Relaxed structures from a DFT study of these cases:
- an O vacancy near the interface of amorphous Al2O3 on amorphous InGa3Zn2O8
- an O vacancy with added 2 H near the interface of amorphous Al2O3 on amorphous InGa3Zn2O8

They can include metastable forms and reference structures, such as a clean host or a free molecule. Learned potentials proposed many of the starting structures, and made any amorphous part.

A periodic cell (Al52Ga30H2In10O157Zn20, charge +2), relaxed in r2SCAN:
271
Lattice="11 0 0 0 11 0 0 0 25.3497" pbc="T T T"
Ga 8.436 4.021 0.202
O 7.401 9.382 0.445
In 2.518 3.83 0.464
Zn 7.178 0.323 0.639
Zn 3.649 0.66 0.712
O 5.504 7.071 0.703
Ga 5.506 5.135 1.008
O 9.045 5.602 1.038
Ga 3.499 7.249 0.982
O 1.46 7.729 0.982
Ga 9.111 8.879 1.056
O 5.757 3.168 1.196
O 3.642 5.385 1.237
In 0.11 6.135 1.455
O 0.263 0.817 1.632
O 8.986 2.925 1.565
O 3.254 10.021 1.636
O 2.957 2.227 1.713
Zn 10.908 2.735 1.73
Zn 1.38 9.757 1.871
O 8.881 10.461 2.135
O 6.126 0.371 2.263
O 0.813 4.306 2.356
O 9.818 7.696 2.4
Ga 6.009 2.13 2.662
O 6.012 5.49 2.817
Zn 8.282 6.33 2.79
O 3.892 7.768 2.757
Ga 10.2 0.272 3.136
O 7.236 7.974 3.062
Zn 8.744 3.624 3.311
Ga 5.602 7.28 3.362
Ga 3.801 9.779 3.384
Ga 2.837 1.981 3.511
In 7.211 10.007 3.489
O 0.356 9.774 3.555
O 0.938 6.639 3.67
O 7.302 2.447 3.915
O 4.632 2.551 3.907
O 2.83 0.266 4.047
Zn 4.785 4.588 3.971
Ga 10.709 8.015 3.99
Ga 1.282 4.714 4.101
O 10.007 1.838 4.174
O 8.735 5.206 4.313
Zn 2.769 7.069 4.324
O 5.354 9.651 4.356
O 1.746 2.865 4.65
O 3.078 5.166 4.683
O 8.689 10.658 4.881
O 2.884 8.855 5.007
Zn 1.577 10.329 5.114
Ga 8.307 1.494 5.185
O 5.085 7.17 5.159
Ga 5.473 2.429 5.612
O 5.921 4.23 5.647
O 10.098 7.97 5.673
O 0.517 4.676 5.821
Zn 10.734 2.84 5.852
O 6.634 1.079 6.041
Ga 4.54 8.817 5.975
In 7.829 4.954 6.236
O 8.782 2.811 6.463
Zn 4.817 5.833 6.451
In 2.425 3.843 6.602
Zn 10.772 6.288 6.665
In 9.152 9.575 6.696
O 0.539 10.29 6.669
O 4.039 2.421 6.768
O 4.509 10.43 6.962
O 7.113 9.161 7.182
O 1.386 7.039 7.447
Ga 6.288 10.784 7.371
O 0.954 2.429 7.457
O 9.21 5.687 7.505
O 6.338 6.011 7.65
Ga 0.868 8.725 7.746
Zn 1.498 0.548 7.804
O 3.65 5.076 7.767
O 4.217 8.043 7.788
O 8.901 0.248 8.077
Ga 4.462 1.927 8.485
In 8.069 2.199 8.471
O 10.136 8.814 8.454
O 6.149 1.169 8.657
Zn 2.92 6.706 8.712
Ga 3.858 9.799 8.677
In 6.206 7.828 8.766
O 3.175 0.74 8.924
O 2.015 9.577 8.859
Ga 5.488 4.831 8.966
O 7.155 3.984 9.054
Ga 0.386 2.743 9.235
Zn 8.796 5.124 9.289
O 9.659 3.214 9.522
O 5.516 9.724 9.58
O 0.271 0.881 9.731
O 4.545 3.302 9.691
O 1.655 3.97 9.782
Ga 9.611 10.938 9.791
Ga 9.528 7.904 9.919
O 4.888 6.309 9.957
O 7.807 7.302 9.969
O 10.114 6.235 10.35
Zn 1.931 0.085 10.399
Zn 6.311 0.246 10.555
O 8.216 1.001 10.554
O 2.168 6.969 10.611
Ga 3.106 3.372 10.824
O 9.819 9.479 10.975
In 0.814 5.436 11.143
O 3.032 9.833 11.302
O 2.464 1.797 11.54
In 9.137 2.599 11.649
Zn 7.845 6.328 11.742
Ga 4.438 6.403 11.756
O 0.007 3.548 11.947
Ga 2.224 8.333 11.896
O 5.33 1.046 12.035
O 3.517 4.716 12.035
O 8.232 4.48 12.137
O 6.086 6.932 12.401
Zn 3.695 0.191 12.531
O 10.305 1.131 12.832
Ga 1.088 1.606 12.813
Ga 9.867 9.123 12.828
O 3.507 7.504 12.982
O 8.516 7.856 12.958
O 0.656 8.363 12.98
O 0.648 5.67 13.26
Ga 6.184 1.897 13.386
O 1.976 0.105 13.493
Ga 6.753 8.271 13.523
O 8.032 2.148 13.615
O 5.988 3.709 13.651
Al 0.055 4.087 13.654
Al 7.831 4.112 13.824
Zn 4.112 4.178 13.758
O 6.583 10.066 13.764
O 1.283 2.901 14.081
Al 0.735 7.084 14.249
O 9.727 10.06 14.404
Ga 9.459 0.984 14.58
O 9.565 4.073 14.589
O 7.516 5.627 14.785
Al 3.764 7.537 14.824
O 4.229 5.738 15.016
O 5.53 1.394 15.101
O 5.801 7.644 15.084
O 3.386 9.348 15.076
Al 2.018 10.514 15.131
O 2.11 6.821 15.264
O 10.366 7.317 15.297
Al 6.502 10.882 15.296
O 3.308 3.465 15.497
Al 5.902 5.813 15.616
Al 8.814 6.518 15.697
Al 1.46 2.546 15.848
O 8.099 0.401 15.903
O 10.564 1.946 15.911
Al 2.579 5.159 15.872
Al 9.978 9.029 15.892
O 2.31 0.996 16.035
O 0.693 9.701 16.041
Al 4.823 2.735 16.148
O 8.31 8.242 16.074
O 0.864 4.317 16.164
Al 9.897 3.634 16.397
O 5.87 4.151 16.48
O 5.779 9.85 16.509
Al 6.63 8.249 16.702
Al 4.104 9.422 16.713
O 8.186 2.92 16.93
O 9.067 5.24 16.93
O 4.108 7.705 16.977
O 6.747 6.398 17.176
Al 7.405 4.46 17.35
Al 8.074 1.264 17.454
O 4.383 1.98 17.644
O 2.708 5.357 17.613
O 2.947 10.241 17.645
O 1.615 2.567 17.817
Al 1.189 9.667 17.774
Al 2.756 1.069 17.905
Al 2.947 7.032 18.109
O 10.281 9.155 18.144
Al 1.252 4.395 18.213
O 1.482 7.999 18.242
O 6.633 0.679 18.309
O 10.373 3.52 18.286
O 6.946 8.579 18.431
O 9.445 0.872 18.507
O 0.97 0.252 18.612
Al 0.011 1.86 18.574
O 0.207 5.776 18.659
Al 7.35 6.885 18.896
Al 9.558 5.111 19.022
Al 10.832 7.489 18.962
O 7.636 4.778 19.096
O 9.08 6.908 19.122
Al 5.219 1.597 19.179
Al 6.481 10.116 19.299
Al 9.557 10.297 19.346
O 4.838 9.398 19.604
O 3.485 0.982 19.668
O 3.57 6.86 19.734
O 1.979 4.295 20.005
O 6.063 6.46 20.043
O 6.065 2.928 20.127
O 8.042 10.101 20.205
O 0.543 1.95 20.314
Al 1.093 0.204 20.477
Al 6.225 4.729 20.481
Al 5.009 7.859 20.542
O 5.794 0.474 20.601
O 2.202 9.787 20.57
Al 3.89 10.506 20.641
Al 3.044 5.522 20.731
O 0.256 7.559 20.7
O 10.537 10.38 20.785
O 9.809 4.882 20.87
Al 1.425 3.135 21.207
O 4.466 4.636 21.338
Al 1.857 8.181 21.44
Al 6.605 1.814 21.463
Al 0.18 5.945 21.607
O 6.328 8.539 21.619
O 3.702 8.253 21.804
Al 7.666 9.561 21.837
O 1.952 6.317 21.876
O 8.332 2.24 21.991
Al 8.833 3.974 22.04
O 7.271 4.84 22.016
O 2.785 2.528 22.225
O 1.143 0.399 22.304
O 0.594 4.131 22.406
O 4.013 10.976 22.463
Al 10.76 10.206 22.564
Al 4.227 3.471 22.655
O 9.168 9.186 22.735
O 5.702 2.485 22.837
O 7.152 0.052 22.853
Al 2.617 0.918 23.006
O 0.94 8.788 23.012
O 10.189 6.532 23.147
Al 4.386 7.862 23.322
Al 6.719 5.75 23.441
O 5.148 6.344 23.363
Al 8.477 1.192 23.476
H 9.769 5.735 23.547
Al 5.436 10.784 23.509
O 9.366 4.121 23.821
O 10.056 0.467 23.869
Al 9.246 7.875 23.885
Al 0.162 4.013 24.071
O 7.643 7.159 24.093
O 5.402 9.125 24.076
O 4.126 3.515 24.429
O 3.161 7.9 24.579
Al 1.527 8.44 24.642
O 2.257 0.775 24.683
Al 5.797 2.629 24.742
O 7.62 1.937 24.826
O 6.734 4.576 24.836
O 5.264 0.842 24.926
Al 0.5 0.827 25.12
O 0.475 2.625 25.064
O 0.991 5.177 25.074
Al 6.459 8.139 25.073
H 10.721 9.512 25.316
O 0.64 9.926 25.3

A periodic cell (Al52Ga30H2In10O157Zn20, charge +2), relaxed in r2SCAN:
271
Lattice="11 0 0 0 11 0 0 0 25.3497" pbc="T T T"
H 10.8 9.634 0.13
O 0.717 10.046 0.084
Ga 8.431 4.078 0.195
In 2.494 3.819 0.399
O 7.376 9.344 0.499
Zn 7.27 0.316 0.672
Zn 3.692 0.71 0.691
O 5.491 7.039 0.689
Ga 5.482 5.108 1.003
Ga 3.468 7.211 1.012
Ga 9.138 8.884 1.002
O 9.037 5.639 1.055
O 1.515 7.671 1.071
O 5.715 3.149 1.186
O 3.625 5.351 1.247
In 0.103 6.173 1.465
O 8.903 2.963 1.577
O 3.277 10.047 1.581
O 0.196 0.93 1.667
O 2.916 2.245 1.701
Zn 10.832 2.84 1.718
Zn 1.465 10.409 2.065
O 8.839 10.513 2.096
O 6.108 0.38 2.234
O 0.742 4.36 2.411
O 9.802 7.736 2.42
Ga 5.981 2.128 2.656
O 5.981 5.457 2.821
Zn 8.314 6.373 2.817
O 3.912 7.787 2.762
O 7.213 7.965 3.129
Ga 10.073 0.327 3.196
Zn 8.678 3.66 3.326
Ga 3.808 9.761 3.336
Ga 5.596 7.231 3.368
Ga 2.799 2.032 3.503
In 7.174 10.004 3.455
O 0.282 9.885 3.595
O 0.922 6.689 3.741
O 2.671 0.257 3.862
O 4.594 2.535 3.911
O 7.237 2.473 3.941
Zn 4.731 4.577 3.964
Ga 10.72 8.097 3.974
Ga 1.243 4.762 4.133
O 9.941 1.915 4.204
O 8.699 5.231 4.342
Zn 2.755 7.109 4.328
O 5.32 9.754 4.372
O 1.728 2.893 4.672
O 3.054 5.196 4.7
O 8.658 10.708 4.843
O 2.876 8.91 4.986
Zn 1.554 10.355 5.125
Ga 8.259 1.539 5.21
O 5.06 7.211 5.162
Ga 5.451 2.451 5.614
O 5.873 4.256 5.651
O 10.097 8.034 5.667
Zn 10.685 2.888 5.876
O 0.492 4.703 5.853
Ga 4.529 8.864 5.963
O 6.612 1.111 6.08
In 7.785 4.988 6.253
Zn 4.773 5.867 6.442
O 8.736 2.859 6.49
In 2.402 3.862 6.613
Zn 10.736 6.335 6.641
In 9.12 9.607 6.674
O 0.54 10.332 6.692
O 4.011 2.43 6.771
O 4.484 10.46 6.974
O 7.09 9.182 7.169
Ga 6.266 10.801 7.394
O 0.925 2.457 7.463
O 9.174 5.754 7.507
O 1.345 7.074 7.456
O 6.303 6.031 7.641
Zn 1.498 0.59 7.805
O 3.625 5.101 7.776
O 4.197 8.064 7.779
Ga 0.84 8.762 7.757
O 8.873 0.275 8.052
Ga 4.441 1.936 8.486
In 8.041 2.217 8.483
O 10.104 8.883 8.473
O 6.128 1.184 8.681
Zn 2.886 6.734 8.707
Ga 3.837 9.804 8.68
In 6.19 7.84 8.758
O 3.152 0.751 8.931
O 2.001 9.572 8.887
O 7.131 4.011 9.047
Ga 5.457 4.849 8.956
Ga 0.366 2.753 9.243
Zn 8.782 5.135 9.275
O 9.639 3.231 9.526
O 5.508 9.736 9.568
O 0.256 0.888 9.728
O 4.525 3.316 9.685
O 1.638 3.977 9.788
Ga 9.609 10.92 9.755
Ga 9.507 7.918 9.915
O 4.877 6.327 9.958
O 7.785 7.327 9.975
Zn 1.909 0.073 10.399
O 10.084 6.246 10.359
O 8.221 0.99 10.542
Zn 6.314 0.245 10.554
O 2.137 6.971 10.604
Ga 3.092 3.378 10.823
O 9.819 9.482 10.981
In 0.789 5.443 11.142
O 3.032 9.83 11.301
O 2.466 1.794 11.538
In 9.144 2.58 11.645
Zn 7.862 6.314 11.733
Ga 4.458 6.391 11.758
O 0.008 3.543 11.944
Ga 2.226 8.325 11.89
O 5.342 1.038 12.039
O 3.529 4.712 12.036
O 8.242 4.463 12.137
O 6.102 6.907 12.414
Zn 3.701 0.192 12.515
O 10.319 1.121 12.831
Ga 1.1 1.597 12.815
Ga 9.878 9.109 12.825
O 3.513 7.491 12.973
O 8.534 7.834 12.96
O 0.67 8.354 12.992
O 0.655 5.66 13.267
Ga 6.202 1.876 13.391
O 1.993 0.097 13.489
Ga 6.774 8.252 13.527
O 8.048 2.131 13.617
Al 0.06 4.074 13.65
O 6.004 3.688 13.662
Zn 4.128 4.154 13.749
Al 7.846 4.096 13.823
O 6.601 10.046 13.77
O 1.291 2.893 14.084
Al 0.752 7.072 14.259
O 9.73 10.045 14.4
Ga 9.472 0.967 14.575
O 9.579 4.059 14.596
O 7.533 5.612 14.78
Al 3.783 7.513 14.805
O 4.245 5.716 15.01
O 5.552 1.371 15.103
O 5.806 7.626 15.083
O 3.397 9.316 15.079
Al 2.038 10.496 15.12
O 2.13 6.794 15.276
O 10.385 7.303 15.31
Al 6.523 10.86 15.302
O 3.33 3.44 15.488
Al 5.92 5.794 15.608
Al 8.831 6.499 15.695
Al 1.459 2.513 15.849
O 8.12 0.383 15.908
O 10.574 1.928 15.902
Al 2.606 5.122 15.869
Al 9.983 9.018 15.89
O 2.327 0.974 16.032
O 0.7 9.699 16.021
Al 4.847 2.717 16.139
O 8.318 8.224 16.059
O 0.889 4.287 16.184
Al 9.909 3.61 16.405
O 5.889 4.135 16.479
O 5.795 9.827 16.514
Al 6.646 8.226 16.703
Al 4.121 9.396 16.712
O 8.204 2.903 16.942
O 9.084 5.219 16.93
O 4.137 7.683 17.004
O 6.77 6.381 17.164
Al 7.423 4.447 17.348
Al 8.103 1.245 17.458
O 4.405 1.963 17.634
O 2.742 5.317 17.618
O 2.961 10.221 17.637
Al 1.195 9.664 17.746
O 1.623 2.524 17.826
Al 2.783 1.048 17.902
Al 2.918 7.009 18.054
O 10.28 9.139 18.121
Al 1.251 4.36 18.198
O 1.471 7.989 18.178
O 6.659 0.656 18.301
O 10.394 3.492 18.306
O 6.983 8.554 18.431
O 9.471 0.856 18.515
O 0.978 0.209 18.634
Al 0.037 1.83 18.619
O 0.218 5.76 18.612
Al 7.36 6.849 18.892
Al 10.835 7.467 18.932
Al 9.584 5.093 19.044
O 7.645 4.788 19.094
O 9.094 6.894 19.141
Al 5.247 1.577 19.164
Al 6.529 10.099 19.288
Al 9.591 10.281 19.347
O 4.899 9.369 19.619
O 3.519 0.96 19.652
O 3.341 6.932 19.775
O 5.965 6.41 19.947
O 1.96 4.231 19.986
O 6.101 2.9 20.098
O 8.075 10.117 20.205
O 0.562 1.869 20.363
Al 1.128 0.109 20.497
Al 6.23 4.696 20.457
O 2.29 9.723 20.505
O 5.808 0.454 20.595
O 0.396 7.528 20.637
Al 5.139 7.87 20.585
Al 3.958 10.51 20.639
Al 3.046 5.427 20.698
O 10.559 10.312 20.804
O 9.834 4.877 20.871
Al 2.168 7.954 20.972
Al 1.403 3.105 21.228
O 4.476 4.58 21.284
Al 6.632 1.797 21.456
O 6.496 8.433 21.574
Al 0.212 5.936 21.66
O 3.82 8.226 21.785
Al 7.732 9.554 21.842
O 2.027 6.261 21.867
O 8.341 2.259 21.98
O 7.259 4.853 21.984
Al 8.842 4.016 22.071
O 2.789 2.488 22.198
O 1.209 0.235 22.329
O 0.604 4.118 22.422
O 4.04 10.953 22.466
Al 4.23 3.44 22.635
Al 10.73 10.184 22.601
O 7.179 0.047 22.829
O 5.717 2.479 22.816
O 9.179 9.139 22.779
Al 2.641 0.895 23.01
H 0.346 7.827 23.041
O 10.397 6.591 23.125
O 5.112 6.292 23.348
O 0.78 8.722 23.26
Al 6.696 5.719 23.433
Al 4.353 7.814 23.358
Al 8.49 1.226 23.469
Al 5.469 10.757 23.513
O 9.306 4.071 23.835
Al 9.264 7.7 23.824
O 10.075 0.488 23.854
O 5.451 9.075 24.016
Al 0.078 4.174 24.071
O 7.63 7.103 24.093
O 4.125 3.499 24.402
O 3.165 7.967 24.62
O 2.245 0.899 24.686
Al 5.81 2.614 24.731
O 7.61 1.894 24.831
O 6.709 4.545 24.829
O 5.259 0.835 24.894
Al 1.567 8.54 24.883
Al 0.481 0.932 25.107
O 0.407 2.724 25.063
O 1.014 5.218 25.108
Al 6.472 8.109 25.076

A periodic cell (Al52Ga30H2In10O157Zn20, charge +2), relaxed in r2SCAN:
271
Lattice="11 0 0 0 11 0 0 0 25.3497" pbc="T T T"
Ga 8.451 3.871 0.008
O 7.789 9.466 0.046
O 0.419 9.966 0.171
O 9.406 5.551 0.341
In 2.599 3.877 0.466
Zn 7.493 0.288 0.656
Zn 3.622 0.738 0.658
Ga 5.608 5.178 0.934
O 5.924 7.131 0.931
Ga 9.493 8.861 0.917
Ga 3.299 7.313 1.003
O 1.425 7.655 1.018
O 3.762 5.503 1.139
O 5.707 3.175 1.159
In 0.14 6.071 1.471
O 3.269 10.106 1.613
O 2.954 2.285 1.71
O 8.77 3.312 1.711
O 0.201 0.948 1.765
Zn 10.655 2.827 1.917
Zn 1.403 10.291 1.897
O 8.956 10.376 2.096
O 6.287 0.396 2.159
O 0.76 4.334 2.458
O 9.914 7.568 2.506
Ga 6.013 2.124 2.598
O 3.995 7.836 2.661
O 6.133 5.343 2.799
Ga 5.748 7.214 3.003
Ga 10.148 0.248 3.24
Zn 8.04 4.227 3.218
O 7.3 8.087 3.268
Ga 3.82 9.809 3.348
Ga 2.832 2.037 3.505
In 7.224 10.104 3.517
O 0.429 9.856 3.595
O 1.184 6.678 3.756
O 4.646 2.522 3.878
O 7.243 2.541 3.911
Ga 0.026 8.079 3.912
O 2.784 0.304 3.967
Zn 4.848 4.571 3.978
Zn 8.621 7.037 4.076
O 10.063 1.867 4.184
Ga 1.342 4.769 4.155
Zn 3.027 7.069 4.322
O 5.347 9.877 4.366
O 8.637 5.275 4.645
O 1.77 2.89 4.687
O 3.168 5.122 4.719
O 8.75 10.749 4.838
O 5.093 7.213 4.977
O 2.935 8.909 4.954
Ga 8.373 1.649 5.107
Zn 1.653 10.394 5.153
O 9.966 7.929 5.44
Ga 5.509 2.434 5.575
O 5.919 4.237 5.687
Zn 10.791 2.865 5.803
O 0.568 4.702 5.866
Ga 4.615 8.866 5.889
O 6.73 1.141 6.036
Zn 4.839 5.925 6.352
O 8.857 2.829 6.501
In 7.785 4.876 6.546
In 2.482 3.825 6.612
In 9.218 9.607 6.644
Zn 10.768 6.292 6.663
O 0.537 10.245 6.651
O 4.08 2.397 6.756
O 4.556 10.461 6.937
O 7.162 9.192 7.125
Ga 6.338 10.813 7.294
O 1.424 7.042 7.385
O 0.983 2.416 7.463
O 9.249 5.802 7.629
O 6.3 6.11 7.619
O 3.718 5.1 7.732
O 4.236 8.075 7.719
Zn 1.482 0.534 7.824
Ga 0.916 8.707 7.759
O 8.975 0.216 8.093
In 8.102 2.144 8.44
O 10.156 8.711 8.361
Ga 4.511 1.917 8.47
Ga 3.889 9.821 8.625
O 6.187 1.133 8.653
O 7.158 4.006 8.735
Zn 2.96 6.724 8.68
In 6.217 7.872 8.757
O 2.04 9.615 8.832
O 3.212 0.748 8.924
Ga 5.433 4.86 8.868
Ga 0.397 2.743 9.229
Zn 8.868 5.077 9.354
O 9.653 3.195 9.526
O 5.499 9.703 9.601
O 0.297 0.886 9.744
O 4.586 3.305 9.673
O 1.672 3.966 9.774
Ga 9.529 7.868 9.848
Ga 9.635 10.946 9.823
O 4.874 6.316 9.934
O 7.798 7.331 9.97
Zn 1.983 0.109 10.405
O 10.085 6.237 10.458
Zn 6.311 0.221 10.55
O 8.222 0.991 10.555
O 2.134 6.986 10.561
Ga 3.135 3.358 10.804
O 9.854 9.445 10.923
In 0.838 5.43 11.146
O 3.03 9.82 11.312
O 2.484 1.798 11.547
In 9.149 2.575 11.662
Zn 7.876 6.335 11.729
Ga 4.461 6.385 11.741
O 0.005 3.547 11.936
Ga 2.221 8.315 11.879
O 5.329 1.024 12.028
O 3.521 4.709 12.016
O 8.194 4.45 12.092
O 6.098 6.907 12.394
Zn 3.71 0.148 12.558
O 10.314 1.115 12.816
Ga 1.101 1.585 12.813
Ga 9.874 9.094 12.781
O 8.508 7.853 12.943
O 3.502 7.474 12.961
O 0.655 8.341 12.971
O 0.67 5.646 13.259
Ga 6.176 1.877 13.381
O 1.977 0.085 13.498
Ga 6.744 8.254 13.516
O 8.026 2.127 13.606
O 5.975 3.689 13.636
Al 0.054 4.071 13.65
Zn 4.094 4.16 13.75
Al 7.814 4.102 13.798
O 6.553 10.046 13.76
O 1.276 2.881 14.077
Al 0.728 7.063 14.243
O 9.706 10.044 14.351
Ga 9.444 0.965 14.566
O 9.55 4.061 14.565
O 7.5 5.61 14.766
Al 3.751 7.51 14.807
O 4.215 5.715 15.009
O 5.518 1.375 15.093
O 5.78 7.623 15.071
O 3.356 9.313 15.073
Al 1.989 10.485 15.139
O 2.099 6.802 15.264
O 10.339 7.292 15.265
Al 6.482 10.859 15.296
O 3.293 3.445 15.491
Al 5.888 5.79 15.609
Al 8.79 6.494 15.695
Al 1.439 2.525 15.847
Al 9.944 9.008 15.821
O 8.088 0.365 15.898
O 10.541 1.926 15.887
Al 2.564 5.139 15.877
O 2.274 0.97 16.036
O 0.641 9.682 16.041
Al 4.802 2.71 16.143
O 8.29 8.228 16.056
O 0.848 4.294 16.155
Al 9.878 3.607 16.387
O 5.852 4.127 16.473
O 5.748 9.829 16.502
Al 6.604 8.227 16.692
Al 4.074 9.389 16.712
O 8.167 2.885 16.919
O 9.046 5.209 16.918
O 4.105 7.675 16.99
O 6.742 6.379 17.16
Al 7.388 4.425 17.345
Al 8.06 1.23 17.455
O 4.347 1.94 17.626
O 2.696 5.331 17.619
O 2.905 10.205 17.631
O 1.59 2.543 17.82
Al 1.139 9.632 17.784
Al 2.715 1.031 17.907
Al 2.935 7.01 18.122
Al 1.234 4.372 18.221
O 1.466 7.967 18.232
O 10.28 9.129 18.213
O 6.61 0.653 18.306
O 10.349 3.491 18.277
O 6.927 8.563 18.415
O 9.423 0.841 18.521
O 0.951 0.224 18.627
Al 10.989 1.835 18.596
O 0.185 5.753 18.637
Al 7.328 6.87 18.892
Al 9.543 5.089 19.011
Al 10.824 7.463 18.989
O 7.609 4.745 19.087
O 9.057 6.88 19.121
Al 5.172 1.565 19.161
Al 6.448 10.087 19.284
Al 9.533 10.271 19.382
O 4.816 9.364 19.632
O 3.45 0.947 19.659
O 3.529 6.853 19.761
O 1.943 4.284 20.027
O 6.022 6.444 20.016
O 5.983 2.907 20.102
O 8 10.065 20.214
O 0.523 1.918 20.327
Al 6.178 4.708 20.445
Al 1.074 0.164 20.497
O 5.735 0.443 20.588
Al 4.973 7.832 20.581
O 2.196 9.753 20.607
O 0.276 7.501 20.719
Al 3.88 10.498 20.671
O 9.812 4.843 20.842
Al 3.017 5.511 20.756
O 10.507 10.346 20.827
Al 1.406 3.099 21.228
Al 6.548 1.785 21.438
O 4.452 4.657 21.37
Al 1.858 8.149 21.487
Al 0.205 5.835 21.62
O 6.299 8.479 21.659
Al 7.594 9.552 21.841
O 8.27 2.218 21.875
O 1.958 6.292 21.919
O 3.697 8.214 21.875
Al 8.767 3.964 21.959
O 7.201 4.837 21.965
O 2.788 2.484 22.203
O 1.133 0.379 22.312
O 0.616 4.098 22.438
O 3.984 10.95 22.523
Al 4.208 3.442 22.639
Al 10.739 10.231 22.616
O 7.1 0.08 22.828
O 5.697 2.484 22.823
O 9.094 9.265 22.807
H 10.826 7.494 23.017
Al 2.578 0.913 23.053
O 10.389 6.603 23.132
O 0.878 8.796 23.079
Al 8.458 1.245 23.395
Al 6.638 5.735 23.396
Al 4.338 7.912 23.443
O 5.086 6.382 23.6
Al 5.426 10.779 23.565
O 9.309 3.975 23.65
H 8.793 9.36 23.738
O 9.995 0.482 23.829
O 7.657 7.048 24.037
Al 0.072 4.018 24.101
O 5.458 9.119 24.159
O 4.119 3.503 24.4
Al 9.325 6.877 24.552
O 2.111 0.894 24.722
Al 5.771 2.629 24.731
O 3.087 8.128 24.664
O 7.67 1.966 24.825
O 6.725 4.537 24.777
Al 1.378 8.628 24.811
O 5.227 0.882 24.915
O 1.103 5.075 25.075
Al 6.651 8.169 25.056
Al 0.331 0.849 25.199
O 0.079 2.63 25.172
